Relaxed point defects in Ir4Cu2Ga9 (P31m)

Each is one defect in a periodic cell, named by the atoms that it adds and removes. Nearby atoms may have rearranged, and its site needn't be the most stable one. Unless it was free, the lattice is the bulk crystal's, which may come from another functional.

One interstitial He atom (Cu2Ga9HeIr4), relaxed in r2SCAN with the lattice free:
16
Lattice="0.0165 0.0285 -5.0487 -7.3584 -0.0324 0.0237 -3.6511 6.3888 -0.0237" pbc="T T T"
Ir -3.664 6.363 -4.279
Cu -3.69 2.068 -4.249
Cu -7.371 4.193 -4.249
Ga -2.458 0.019 -3.147
Ga -6.205 1.963 -3.126
Ga -9.762 4.236 -3.147
He -4.938 4.157 -2.677
Ga -3.697 2.026 -1.795
Ga -7.404 4.166 -1.795
Ga -3.679 6.338 -1.781
Ir -2.412 4.023 -0.654
Ir -6.317 6.278 -0.654
Ir -6.071 2.196 -0.613
Ga -1.214 1.97 -0.108
Ga -4.874 4.269 -0.124
Ga -8.694 6.289 -0.108
